Relaxed point defects in LaNb3O9 (C2/m)

Each is one defect in a periodic cell, named by the atoms that it adds and removes. Nearby atoms may have rearranged, and its site needn't be the most stable one. Unless it was free, the lattice is the bulk crystal's, which may come from another functional.

One interstitial Fe atom (FeLa6Nb18O54, charge +3, atomic moments summing to 4.8 μB), loosely relaxed in r2SCAN:
79
Lattice="-5.5969 0 7.9784 -8.3478 8.3061 0.0385 -8.3478 -8.3061 0.0385" pbc="T T T"
O -8.334 -8.252 0.042
O -8.294 -2.703 0.049
La -5.59 -2.718 0.03
O -2.958 -2.571 0.027
O -5.307 -0.282 0.025
La -2.817 0.002 0.043
O -2.902 2.723 0.024
O -8.33 2.869 0.044
La -5.516 2.901 0.047
La -11.148 -2.711 0.076
O -11.46 -0.157 0.067
O -9.617 1.27 1.525
O -7.036 1.29 1.51
O -12.505 -4.11 1.819
O -9.781 -4.104 1.819
O -6.912 -4.138 1.812
O -4.283 1.468 1.788
O -12.581 4.214 1.751
O -9.869 -7.062 1.931
O -15.259 -1.416 1.862
O -9.794 -1.428 1.885
O -6.872 -1.443 1.938
O -15.14 1.224 1.913
O -12.34 1.537 1.943
O -9.871 3.993 1.915
O -6.843 4.021 1.949
O -9.728 6.882 1.942
Nb -10.998 -5.502 2.122
Nb -8.329 -2.692 2.081
O -12.521 -1.345 2.079
O -4.13 -1.3 2.093
Nb -16.698 -0.073 2.079
Nb -11.118 0.062 2.13
Nb -14.027 2.76 2.076
Nb -11.146 5.547 2.136
Nb -5.558 0.055 2.179
Nb -8.348 2.899 2.17
Nb -13.892 -2.733 2.253
O -11.157 -5.47 4.025
O -8.363 -2.916 3.99
O -16.516 0.117 4.02
O -11.105 0.219 4.037
O -5.717 0.238 4.031
O -8.398 2.606 4.02
O -13.922 2.667 4.042
O -11.148 5.376 4.025
O -13.973 -2.84 4.104
Nb -11.292 -5.517 5.928
Nb -8.414 -2.724 5.871
Nb -16.747 0.048 5.871
Nb -11.186 0.059 5.93
Nb -13.968 2.904 5.892
Nb -11.216 5.586 5.914
O -18.13 -1.333 6.002
O -9.73 -1.32 5.957
Nb -5.67 0.003 5.979
Nb -8.312 2.829 5.979
O -12.412 -7.066 6.116
Nb -13.967 -2.678 6.055
O -12.473 -1.435 6.102
O -6.972 -1.437 6.116
O -17.955 1.508 6.122
O -12.449 4.022 6.136
O -12.539 6.928 6.14
O -15.369 -4.13 6.212
O -7.169 1.237 6.192
O -15.471 4.003 6.153
O -9.742 4.176 6.22
O -12.503 -4.122 6.254
O -9.806 -4.104 6.317
O -15.409 -1.429 6.255
O -9.893 1.463 6.281
O -15.229 1.277 6.546
O -12.646 1.293 6.523
O -19.298 -2.658 8.017
La -19.567 -0.03 8.023
Fe -13.933 0.903 8.015
O -19.34 2.566 8.036
La -16.802 2.82 8.014

One interstitial P atom (La6Nb18O54P, charge -3), loosely relaxed in r2SCAN:
79
Lattice="-5.5969 0 7.9784 -8.3478 8.3061 0.0385 -8.3478 -8.3061 0.0385" pbc="T T T"
O -2.991 -2.449 0.046
O -0.069 -0.021 0.044
O -8.311 2.85 0.049
La -13.75 0.076 0.114
O -11.309 0.295 0.093
O -13.679 2.656 0.079
La -5.538 2.732 0.054
La -11.152 2.777 0.062
O -6.961 -1.476 1.314
O -9.853 -1.519 1.359
O -12.433 -1.38 1.795
O -15.145 -1.28 1.828
O -4.196 1.352 1.832
O -6.858 1.564 1.809
O -12.452 4.145 1.791
O -9.748 -6.932 1.887
O -9.95 -4.034 1.938
O -6.761 -3.991 1.88
O -15.255 1.401 1.919
O -9.789 1.551 1.863
O -9.825 4.222 1.855
O -12.605 -4.198 1.989
O -4.37 -1.416 2.025
Nb -16.613 -0.025 2.035
Nb -8.333 3.007 1.983
O -6.933 4.273 1.964
O -9.858 7.076 2.003
Nb -11.088 -5.622 2.107
O -12.495 1.397 2.064
Nb -11.171 5.673 2.14
Nb -8.357 -2.775 2.158
Nb -5.94 -0.077 2.161
Nb -10.765 -0.031 2.169
Nb -13.887 2.766 2.179
Nb -13.79 -2.701 2.279
P -8.364 -0.73 3.609
O -8.365 2.671 3.923
O -11.176 -5.572 4.032
O -8.364 -3.628 3.977
O -16.602 -0.071 4.047
O -11.362 -0.088 4.041
O -13.864 -2.619 4.121
O -5.463 0.043 4.076
O -13.935 2.89 4.088
O -11.149 5.607 4.066
Nb -8.4 -2.598 5.587
Nb -8.413 2.679 5.783
Nb -11.141 -5.542 5.914
Nb -16.619 -0.031 5.93
Nb -11.406 0.007 5.938
O -15.443 -4.152 6.001
Nb -5.566 0.02 5.964
Nb -14.065 2.919 5.995
O -9.778 4.109 6.035
Nb -11.224 5.548 5.996
O -12.385 -4.044 6.115
O -9.91 -1.45 6.077
O -6.934 -1.386 6.108
O -9.791 1.338 6.147
O -18.095 1.359 6.086
Nb -13.976 -2.895 6.15
O -7.067 1.316 6.211
O -15.364 1.471 6.185
O -12.49 1.545 6.213
O -12.526 4.183 6.154
O -12.505 -6.889 6.274
O -9.71 -4.149 6.274
O -15.392 -1.456 6.317
O -18.055 -1.368 6.34
O -12.62 -1.389 6.326
O -15.401 4.211 6.296
O -12.391 7.065 6.305
O -14.017 -3.107 8.007
O -19.291 -2.935 8.035
La -16.757 -2.923 7.993
La -11.079 -2.775 7.976
O -10.946 0.027 7.997
La -8.451 -0.016 7.979
O -8.587 2.832 7.979

One interstitial P atom (La6Nb18O54P, charge -1), loosely relaxed in r2SCAN:
79
Lattice="-5.5969 0 7.9784 -8.3478 8.3061 0.0385 -8.3478 -8.3061 0.0385" pbc="T T T"
O -3.037 -2.633 0.03
La -5.481 2.799 0.033
O -5.327 5.231 0.035
O -5.662 -5.516 0.079
O -8.241 -2.828 0.059
O -16.462 0.104 0.103
La -13.914 0.075 0.082
La -11.111 2.768 0.075
O -9.836 -6.921 1.497
O -9.782 6.985 1.642
O -12.503 -1.4 1.683
O -6.829 1.428 1.711
O -12.605 1.336 1.804
O -4.158 1.371 1.75
O -12.403 4.079 1.792
O -6.934 4.102 1.828
O -9.728 -4.08 1.908
O -9.831 -1.434 1.919
O -15.151 -1.294 1.871
O -6.945 -1.275 1.896
O -9.703 4.136 1.897
O -6.755 -3.94 1.991
Nb -8.286 -2.628 1.976
O -4.225 -1.428 2.005
Nb -8.266 2.657 1.985
Nb -10.962 -5.481 2.081
O -12.509 -4.183 2.122
Nb -13.971 -2.781 2.102
Nb -11.112 0.023 2.132
O -9.874 1.498 2.056
Nb -10.935 5.536 2.057
Nb -5.47 0.005 2.249
Nb -16.662 0.073 2.178
Nb -13.937 2.864 2.156
O -15.315 1.419 2.267
O -10.907 -5.707 4.023
O -8.315 -2.844 3.971
O -13.953 -2.687 4.037
O -16.79 -0.953 4.041
O -11.276 0.008 4.031
O -8.208 2.61 3.958
O -11.132 5.596 4.001
P -18.155 0.14 4.087
O -5.624 0.134 4.098
O -13.717 2.892 4.074
Nb -8.406 -2.75 5.815
O -15.318 1.384 5.786
Nb -8.366 2.763 5.822
Nb -11.234 -5.547 5.919
Nb -14.01 -2.804 5.928
O -9.675 4.196 5.925
Nb -11.178 5.594 5.894
O -9.739 -1.359 5.975
Nb -11.318 0.009 5.974
Nb -16.624 0.056 5.961
Nb -13.936 2.882 5.972
O -12.437 -7 6.062
O -12.407 -4.053 6.058
Nb -5.649 -0.005 6.099
O -15.271 -4.239 6.191
O -12.524 -1.438 6.178
O -6.991 -1.403 6.22
O -9.781 1.42 6.234
O -15.414 4.081 6.227
O -12.456 4.111 6.24
O -12.483 6.943 6.197
O -9.745 -4.138 6.281
O -15.419 -1.559 6.273
O -7.102 1.282 6.294
O -12.493 1.462 6.3
O -18.153 -1.395 6.524
O -18.078 1.505 6.534
O -16.987 -5.263 8.026
La -16.736 -2.786 8.027
La -11.152 -2.749 7.989
O -10.922 -0.209 7.96
La -8.448 -0.046 7.966
O -16.645 0.143 8.014
O -14.15 2.633 8

One interstitial P atom (La6Nb18O54P, charge +1), loosely relaxed in r2SCAN:
79
Lattice="-5.5969 0 7.9784 -8.3478 8.3061 0.0385 -8.3478 -8.3061 0.0385" pbc="T T T"
La -5.418 -2.662 0.035
La -5.559 2.783 0.027
O -8.278 8.176 0.045
La -11.112 -2.937 0.115
O -2.89 -2.552 0.077
La -13.846 -0.007 0.108
La -11.066 2.809 0.089
O -8.306 2.783 0.058
O -5.657 5.375 0.117
O -6.817 -4.115 1.597
O -9.864 -6.974 1.699
O -12.481 -1.378 1.68
O -12.496 4.165 1.737
O -6.883 -1.449 1.831
O -6.859 1.449 1.803
O -4.204 1.41 1.763
O -15.235 1.505 1.812
O -12.517 -4.147 1.891
Nb -8.27 -2.91 1.906
O -9.789 -1.457 1.895
O -9.814 1.424 1.872
O -9.775 4.077 1.857
O -9.768 -4.175 1.965
O -4.127 -1.338 1.98
Nb -16.586 0.193 1.952
Nb -14.024 -2.772 2.119
O -15.147 -1.182 2.149
Nb -11.022 -0.084 2.144
Nb -5.591 -0.058 2.126
O -12.548 1.374 2.076
Nb -8.316 2.673 2.121
O -6.967 4.13 2.121
Nb -10.901 5.594 2.095
O -9.657 6.995 2.102
Nb -11.127 -5.555 2.211
Nb -13.792 2.807 2.264
O -8.293 -2.851 3.915
O -16.928 0.608 3.95
O -11.128 -0.06 4.034
O -5.64 0.087 4.023
O -8.446 2.593 4.028
O -11.171 5.479 4.023
O -11.176 -5.447 4.094
O -13.642 -2.812 4.059
O -13.966 2.972 4.089
P -18.46 0.178 4.432
Nb -8.4 -2.792 5.761
O -18.436 1.136 5.793
Nb -13.943 -2.802 5.907
O -15.406 -1.474 5.915
Nb -5.607 -0.108 5.918
Nb -11.289 0.013 5.938
Nb -8.306 2.693 5.933
Nb -11.189 5.482 5.906
Nb -16.663 -0.108 6.026
Nb -11.39 -5.506 6.051
O -15.352 -4.145 6.052
O -9.762 -1.402 6.091
O -7.026 -1.361 6.098
O -15.488 1.534 6.091
Nb -14.031 2.802 6.083
O -12.323 7.135 6.106
O -12.73 -6.8 6.193
O -12.491 1.482 6.155
O -12.508 4.155 6.158
O -9.764 4.153 6.157
O -9.727 -4.16 6.259
O -12.548 -1.389 6.256
O -7.075 1.273 6.267
O -9.796 1.38 6.29
O -15.386 4.191 6.306
O -12.445 -3.988 6.436
O -18.056 -1.541 6.696
O -19.124 2.449 7.914
O -14.185 -2.722 7.987
O -10.965 -0.124 8
La -8.409 -0.02 7.964
O -16.925 0.339 7.966
O -8.537 2.902 7.982

One interstitial P atom (La6Nb18O54P, charge +3), loosely relaxed in r2SCAN:
79
Lattice="-5.5969 0 7.9784 -8.3478 8.3061 0.0385 -8.3478 -8.3061 0.0385" pbc="T T T"
O -2.846 -2.789 0.04
La -2.774 0.002 0.016
O -0.104 0.007 0.042
La -5.479 2.708 0.043
O -2.816 2.658 0.018
La -11.137 -2.742 0.053
O -13.59 -2.5 0.063
O -9.639 1.283 1.329
O -6.95 4.097 1.73
O -12.558 -4.188 1.753
O -7.018 -4.171 1.779
O -9.813 -4.071 1.819
O -9.776 -1.405 1.803
O -4.103 -1.334 1.767
O -4.196 1.392 1.782
O -9.878 3.941 1.824
O -12.636 4.201 1.793
O -15.251 -1.412 1.896
O -15.132 1.219 1.877
O -12.368 1.479 1.927
O -9.832 -7.05 1.993
Nb -8.35 -2.654 2.044
O -6.796 -1.504 1.951
Nb -10.986 -5.527 2.141
Nb -16.66 -0.052 2.11
O -6.964 1.38 2.103
Nb -14.073 2.823 2.059
Nb -11.114 5.544 2.107
O -9.718 6.866 2.107
Nb -13.919 -2.789 2.213
Nb -11.18 -0.005 2.168
Nb -5.587 0.058 2.194
Nb -8.31 2.891 2.201
O -12.507 -1.381 2.26
O -11.191 -5.487 4.025
O -8.391 -2.847 3.978
O -10.716 0.172 3.984
O -16.436 0.255 4.046
O -14.036 2.83 4.024
O -8.491 2.853 4.037
O -11.314 5.31 4.027
O -14.048 -2.991 4.058
O -5.425 -0.08 4.057
O -18.11 -1.384 5.821
Nb -11.352 -5.522 5.93
Nb -8.428 -2.77 5.86
O -12.393 -1.487 5.923
Nb -16.804 0.005 5.86
Nb -11.207 0.09 5.872
O -12.569 1.39 5.889
Nb -13.931 2.922 5.863
Nb -11.173 5.51 5.903
Nb -13.967 -2.644 6.01
Nb -5.603 -0.12 5.981
O -7.034 1.287 6.034
Nb -8.231 2.761 5.993
O -7.019 -1.426 6.129
O -12.44 -7.078 6.185
O -12.579 -4.156 6.213
O -9.862 -4.099 6.244
O -15.447 -4.04 6.237
O -15.374 -1.366 6.181
O -9.719 -1.372 6.238
O -17.999 1.471 6.181
O -15.481 3.968 6.243
O -9.767 1.403 6.263
O -12.56 4.113 6.332
O -9.825 4.119 6.318
O -12.492 6.896 6.255
O -15.255 1.299 6.697
O -13.827 -2.673 7.973
La -11.199 -2.643 7.979
O -17.099 -0.27 8.028
La -19.556 -0.034 8.041
O -11.149 0.013 7.957
P -14.295 0.856 7.994
O -13.643 2.367 7.996
O -19.381 2.646 8.03
La -16.921 2.9 8.016

One interstitial P atom (La6Nb18O54P, charge +5), loosely relaxed in r2SCAN:
79
Lattice="-5.5969 0 7.9784 -8.3478 8.3061 0.0385 -8.3478 -8.3061 0.0385" pbc="T T T"
O -2.963 -2.6 0.045
O -2.922 2.64 0.019
La -11.115 -2.743 0.064
La -2.717 -0.049 0.051
La -5.474 2.911 0.061
O -9.493 1.223 1.246
O -7.196 1.228 1.252
O -12.488 -4.073 1.782
O -9.8 -4.133 1.811
O -4.398 1.53 1.83
O -12.209 1.586 1.85
O -12.582 4.227 1.764
O -6.907 -4.173 1.866
O -15.319 -1.464 1.88
O -6.869 -1.469 1.886
O -9.803 -1.428 1.919
O -15.081 1.179 1.885
O -9.887 -7.085 1.958
Nb -8.344 -2.695 2.029
Nb -13.988 2.775 2.037
O -6.832 3.947 2.03
O -9.856 3.964 1.96
O -9.717 6.891 1.964
Nb -11.021 -5.519 2.146
Nb -16.652 -0.009 2.124
Nb -11.162 0.003 2.125
Nb -11.087 5.564 2.13
Nb -13.92 -2.736 2.242
O -12.592 -1.275 2.155
O -4.097 -1.263 2.171
Nb -5.533 -0.011 2.157
Nb -8.352 2.893 2.272
O -11.122 -5.483 4.029
O -8.363 -2.929 3.955
O -5.818 0.221 4
O -11.133 0.25 4.031
O -13.843 2.474 4.005
O -8.476 2.477 4.047
O -11.166 5.301 4.014
O -13.957 -2.885 4.089
O -16.444 0.191 4.053
Nb -8.408 -2.744 5.799
Nb -13.953 2.898 5.781
Nb -11.29 -5.541 5.921
O -18.184 -1.275 5.87
O -9.696 -1.274 5.899
Nb -5.651 -0.052 5.95
Nb -16.767 -0.015 5.909
Nb -11.146 0.009 5.94
Nb -11.194 5.546 5.879
Nb -13.957 -2.693 6.022
Nb -8.292 2.769 6.019
O -15.467 3.949 6.03
O -12.392 -7.105 6.076
O -6.976 -1.48 6.139
O -12.476 -1.446 6.102
O -12.441 3.962 6.084
O -12.564 6.875 6.102
O -15.389 -4.158 6.176
O -12.507 -4.153 6.226
O -15.41 -1.454 6.209
O -7.213 1.178 6.163
O -17.866 1.544 6.178
O -10.056 1.564 6.24
O -9.813 -4.068 6.3
O -9.722 4.22 6.267
O -15.084 1.232 6.796
O -12.791 1.21 6.806
O -13.944 -8.25 8.004
O -13.922 -2.783 8.014
La -11.206 -2.747 7.99
O -19.306 -2.616 8.011
O -17.095 -0.289 8.029
O -10.813 -0.326 7.997
La -19.602 -0.083 8
P -13.941 1.35 8.015
O -19.357 2.593 8.028
La -16.823 2.889 7.989
O -13.931 2.933 8.013

One interstitial P atom (La6Nb18O54P, charge -2, atomic moments summing to 0.6 μB), loosely relaxed in r2SCAN:
79
Lattice="-5.5969 0 7.9784 -8.3478 8.3061 0.0385 -8.3478 -8.3061 0.0385" pbc="T T T"
O -8.418 -3.1 0.038
La -5.515 -2.753 0.032
O -2.992 -2.439 0.019
O -0.16 -0.089 0.018
La -2.825 0.033 0.021
La -5.515 2.774 0.038
La -13.754 0.049 0.127
O -11.308 0.269 0.105
O -13.72 2.601 0.094
La -11.152 2.73 0.086
O -8.281 2.792 0.057
O -6.988 -1.432 1.343
O -9.843 -1.524 1.423
O -12.431 -1.388 1.791
O -15.143 -1.273 1.808
O -4.154 1.337 1.781
O -6.774 1.642 1.785
O -12.454 4.124 1.762
O -9.808 4.262 1.812
O -9.735 -6.915 1.884
O -6.759 -3.965 1.893
O -15.294 1.401 1.911
O -9.839 1.617 1.854
O -12.61 -4.203 2.001
O -9.923 -4.026 1.99
O -4.388 -1.458 2.026
Nb -16.628 -0.045 2.016
Nb -8.33 3.049 1.964
O -6.945 4.322 1.958
O -9.909 7.091 2.027
Nb -11.068 -5.606 2.122
Nb -5.898 -0.016 2.136
O -12.528 1.387 2.084
Nb -8.343 -2.771 2.179
Nb -10.78 0.001 2.155
Nb -13.906 2.751 2.176
Nb -11.194 5.667 2.179
Nb -13.784 -2.692 2.295
P -8.311 -0.465 3.348
O -8.364 2.651 3.904
O -11.191 -5.593 4.05
O -16.616 -0.122 4.031
O -11.339 -0.09 4.025
O -5.412 0.09 4.05
O -8.343 -3.389 4.06
O -13.858 -2.588 4.133
O -13.977 2.912 4.094
O -11.158 5.551 4.077
Nb -8.367 -2.735 5.839
Nb -8.418 2.716 5.762
Nb -11.165 -5.567 5.934
Nb -16.634 -0.054 5.904
Nb -11.353 -0.014 5.927
Nb -5.583 0.052 5.93
O -15.426 -4.153 5.981
O -9.826 -1.456 5.954
O -6.99 -1.393 5.958
Nb -14.028 2.834 6.001
O -9.783 4.107 6.03
Nb -11.258 5.557 6.016
O -12.387 -4.059 6.126
O -18.107 1.337 6.096
Nb -13.968 -2.886 6.154
O -9.782 1.346 6.167
O -7.081 1.308 6.181
O -15.363 1.423 6.164
O -12.49 1.5 6.198
O -12.53 4.148 6.171
O -12.528 -6.918 6.302
O -15.401 -1.466 6.333
O -18.078 -1.379 6.336
O -12.578 -1.41 6.314
O -12.443 7.043 6.297
O -9.728 -4.205 6.356
O -15.409 4.118 6.414
O -19.287 -2.945 8.029
La -16.751 -2.911 8.004
O -10.917 -0.063 7.975
O -8.557 2.873 7.984

One interstitial P atom (La6Nb18O54P, atomic moments summing to 0.6 μB), loosely relaxed in r2SCAN:
79
Lattice="-5.5969 0 7.9784 -8.3478 8.3061 0.0385 -8.3478 -8.3061 0.0385" pbc="T T T"
O -3.023 -2.625 0.036
La -5.484 2.813 0.032
O -5.311 5.248 0.026
O -5.681 -5.513 0.082
O -8.235 -2.861 0.063
La -11.137 -2.801 0.066
O -11.038 0.12 0.055
La -11.103 2.787 0.088
O -9.807 -6.906 1.477
O -12.502 -1.401 1.697
O -6.822 1.444 1.697
O -4.138 1.354 1.745
O -9.796 6.995 1.698
O -15.156 -1.3 1.81
O -12.605 1.326 1.789
O -12.411 4.076 1.797
O -6.936 4.116 1.82
O -9.75 -4.072 1.908
O -9.835 -1.426 1.922
O -6.964 -1.272 1.89
O -9.712 4.138 1.915
O -6.756 -3.938 2.014
Nb -8.299 -2.632 1.985
O -4.242 -1.438 2.013
Nb -16.635 0.056 2.036
Nb -8.266 2.668 1.979
Nb -10.963 -5.495 2.067
O -12.521 -4.186 2.136
Nb -13.953 -2.785 2.123
O -9.88 1.493 2.064
Nb -10.96 5.524 2.07
Nb -11.116 0.029 2.19
Nb -5.487 0.002 2.203
Nb -13.952 2.857 2.152
O -15.345 1.43 2.285
O -10.87 -5.74 4.015
O -8.337 -2.85 3.973
O -13.994 -2.655 4.044
O -16.66 -0.762 4.027
O -8.206 2.592 3.955
O -11.107 5.642 4.012
O -11.291 0.005 4.063
P -18.063 0.13 4.087
O -5.637 0.157 4.07
O -13.704 2.872 4.075
Nb -8.418 -2.75 5.815
O -15.354 1.408 5.803
Nb -8.383 2.75 5.811
Nb -11.217 -5.562 5.906
Nb -14 -2.842 5.941
O -9.695 4.176 5.916
Nb -11.192 5.583 5.909
O -12.419 -7.015 6.043
O -12.412 -4.07 6.021
O -9.747 -1.361 5.995
Nb -11.344 0.005 6.009
Nb -5.659 -0.003 6.018
Nb -13.947 2.89 5.962
Nb -16.581 0.03 6.072
O -15.292 -4.237 6.182
O -12.53 -1.454 6.196
O -6.992 -1.394 6.203
O -15.414 4.094 6.222
O -12.465 4.11 6.249
O -12.492 6.943 6.18
O -9.75 -4.141 6.296
O -15.407 -1.56 6.305
O -7.089 1.286 6.299
O -9.783 1.406 6.25
O -12.512 1.46 6.319
O -18.145 -1.39 6.475
O -18.069 1.501 6.547
La -8.448 -0.053 7.948
O -16.994 -5.255 8.029
La -11.161 -2.775 7.993
O -10.933 -0.214 7.979
O -22.042 0.099 8.048
La -19.497 0.057 8.039
O -14.169 2.638 8.004

One interstitial P atom (La6Nb18O54P, charge +4, atomic moments summing to 0.7 μB), loosely relaxed in r2SCAN:
79
Lattice="-5.5969 0 7.9784 -8.3478 8.3061 0.0385 -8.3478 -8.3061 0.0385" pbc="T T T"
La -2.694 -0.006 0.013
O -0.12 -0.013 0.026
La -5.435 2.75 0.037
O -2.795 2.724 0.019
La -11.129 -2.766 0.065
O -13.568 -2.528 0.087
O -11.524 -0.241 0.069
O -11.007 5.505 0.065
O -9.552 1.201 1.321
O -4.116 -1.343 1.636
O -7.061 -4.203 1.718
O -4.183 1.37 1.694
O -12.666 4.234 1.661
O -12.563 -4.202 1.804
O -9.816 -4.08 1.824
O -9.793 -1.433 1.792
O -9.908 3.861 1.832
O -6.974 4.101 1.774
O -15.273 -1.425 1.874
O -15.105 1.194 1.914
O -9.822 -7.04 1.995
O -12.299 1.521 2.008
Nb -14.088 2.835 2.004
Nb -8.366 -2.651 2.08
O -6.799 -1.531 2.063
Nb -16.662 -0.04 2.108
Nb -11.1 5.544 2.05
Nb -10.993 -5.521 2.168
Nb -13.951 -2.799 2.215
Nb -11.232 -0.031 2.176
Nb -5.603 0.068 2.151
O -6.973 1.399 2.229
O -9.735 6.874 2.158
O -12.551 -1.348 2.308
Nb -8.308 2.899 2.292
O -11.187 -5.485 4.043
O -8.475 -2.868 4.01
O -5.334 -0.09 4.013
O -10.666 0.146 3.997
O -13.952 3.03 3.959
O -11.363 5.291 3.986
O -14.068 -2.964 4.066
O -16.424 0.193 4.052
O -8.558 2.901 4.096
O -18.176 -1.351 5.815
Nb -11.193 0.111 5.844
O -12.556 1.426 5.776
Nb -13.884 2.953 5.78
Nb -11.164 5.49 5.84
Nb -8.427 -2.783 5.893
O -12.404 -1.47 5.866
Nb -5.568 -0.15 5.916
Nb -16.833 -0.022 5.858
Nb -11.365 -5.521 5.95
Nb -13.95 -2.615 6.01
O -7.034 -1.414 6.026
O -7.015 1.283 6
Nb -8.177 2.765 6.038
O -17.93 1.516 6.125
O -12.425 -7.099 6.172
O -12.603 -4.17 6.234
O -15.42 -4.046 6.249
O -15.423 -1.403 6.224
O -15.513 3.884 6.199
O -9.897 -4.076 6.346
O -12.572 4.142 6.348
O -9.833 4.131 6.275
O -12.506 6.867 6.27
O -9.733 -1.361 6.358
O -9.766 1.357 6.376
O -15.162 1.212 6.707
O -13.788 -2.589 7.982
La -11.247 -2.591 7.979
La -19.595 -0.082 8.037
O -11.462 0.067 7.982
P -14.293 0.996 8.002
O -13.545 2.36 8
O -19.361 2.505 8.023
La -16.944 2.878 8.017
